Relaxed structures: F-43m ZnS(110) on Cc Cu2GeS3(010)

2 cells of ZnS(110) on 1 of Cu2GeS3(010), with [1-12] along [100]; the film is strained by −2.0% and −2.8% in the plane and +2.1% along its normal. The learned potential PET-MAD placed the film on the substrate, for up to three pairs of terminations. DFT then relaxed up to 6 Å on each side of the interface, with the rest of the substrate held and the rest of the film rigid, and the same atoms of each slab alone.

The interface (16 Cu, 8 Ge, 44 S and 20 Zn atoms), relaxed in r2SCAN+rVV10:
88
Lattice="6.4006 0 0 2.0957 6.0674 0 0 0 53.76" pbc="T T F"
S 4.347 5.29 6.788
S 6.481 2.336 6.881
Ge 4.618 3.259 7.468
Cu 0.426 0.239 7.575
S 3.253 2.242 8.836
Cu 5.266 6.007 8.779
Cu 1.083 2.986 8.859
S 7.461 5.287 8.929
Cu 4.253 3.042 10.739
S 4.297 5.325 10.738
Ge 2.177 5.94 10.708
S 6.411 2.219 10.755
S 3.251 2.277 12.627
S 7.448 5.258 12.605
Cu 5.296 6.067 12.634
Ge 1.139 2.917 12.66
S 6.424 2.263 14.446
Cu 4.281 3.032 14.5
S 4.271 5.297 14.508
Cu 2.129 6.066 14.454
S 3.2 2.224 16.349
Cu 1.048 3.033 16.32
S 7.499 5.311 16.327
Ge 5.387 5.951 16.294
S 6.451 2.277 18.212
Ge 4.34 2.917 18.245
S 4.248 5.258 18.19
Cu 2.096 6.067 18.219
S 3.224 2.263 20.031
Cu 5.329 6.066 20.039
Cu 1.081 3.032 20.085
S 7.472 5.297 20.093
S 6.4 2.224 21.934
Cu 4.249 3.033 21.905
S 4.299 5.311 21.912
Ge 2.187 5.951 21.879
S 3.254 2.267 23.781
Ge 1.147 2.909 23.824
S 7.445 5.251 23.778
Cu 5.293 6.058 23.815
Cu 0.049 0.002 25.606
S 6.417 2.265 25.603
Cu 4.29 3.028 25.64
S 4.274 5.284 25.697
Ge 3.255 0.002 27.45
S 3.22 2.24 27.489
Cu 1.08 3.012 27.452
S 7.456 5.293 27.462
Zn 6.363 0.04 29.379
S 6.487 2.298 29.376
Zn 4.316 2.922 29.397
S 4.279 5.29 29.367
S 3.243 2.285 31.343
Zn 1.049 2.991 31.318
S 7.509 5.298 31.33
Zn 5.348 6.06 31.339
S 6.449 2.273 33.277
Zn 4.278 3.007 33.274
S 4.297 5.308 33.256
Zn 2.118 6.046 33.269
S 3.247 2.272 35.205
Zn 1.072 3.009 35.204
S 7.495 5.306 35.205
Zn 5.321 6.043 35.204
S 6.447 2.272 37.144
Zn 4.273 3.009 37.144
S 4.295 5.306 37.144
Zn 2.12 6.043 37.144
S 3.247 2.272 39.083
Zn 1.072 3.009 39.082
S 7.495 5.306 39.083
Zn 5.321 6.043 39.082
S 6.447 2.272 41.022
Zn 4.273 3.009 41.022
S 4.295 5.306 41.022
Zn 2.12 6.043 41.022
Zn 1.086 3.016 42.928
Zn 5.334 6.05 42.928
S 3.266 2.283 42.983
S 7.514 5.317 42.983
S 6.446 2.267 44.86
S 4.293 5.301 44.86
Zn 4.263 2.998 44.987
Zn 2.111 6.032 44.987
Zn 3.535 0.194 46.402
Zn 1.382 3.228 46.402
S 3.339 2.335 46.986
S 7.587 5.368 46.986

The strained slab of F-43m ZnS(110) alone (20 S and 20 Zn atoms), relaxed in r2SCAN+rVV10:
40
Lattice="6.4006 0 0 2.0957 6.0674 0 0 0 32" pbc="T T F"
S 6.536 2.337 7.125
S 4.383 5.371 7.126
Zn 0.332 0.197 7.711
Zn 4.58 3.23 7.71
Zn 1.06 3.001 9.126
Zn 5.309 6.035 9.127
S 3.242 2.271 9.253
S 7.492 5.304 9.254
S 6.463 2.286 11.133
S 4.31 5.32 11.133
Zn 4.283 3.019 11.185
Zn 2.131 6.053 11.185
S 3.242 2.274 13.093
Zn 1.068 3.01 13.093
S 7.491 5.307 13.093
Zn 5.316 6.044 13.093
S 6.443 2.274 15.032
Zn 4.268 3.01 15.032
S 4.29 5.307 15.032
Zn 2.116 6.044 15.032
S 3.242 2.274 16.971
Zn 1.068 3.01 16.971
S 7.491 5.307 16.971
Zn 5.316 6.044 16.971
S 6.443 2.274 18.91
Zn 4.268 3.01 18.91
S 4.29 5.307 18.91
Zn 2.116 6.044 18.91
Zn 1.081 3.018 20.816
Zn 5.329 6.051 20.816
S 3.262 2.285 20.872
S 7.51 5.319 20.872
S 6.442 2.269 22.749
S 4.289 5.303 22.749
Zn 4.259 2.999 22.875
Zn 2.107 6.033 22.875
Zn 3.53 0.196 24.291
Zn 1.378 3.23 24.291
S 3.335 2.336 24.875
S 7.583 5.37 24.875
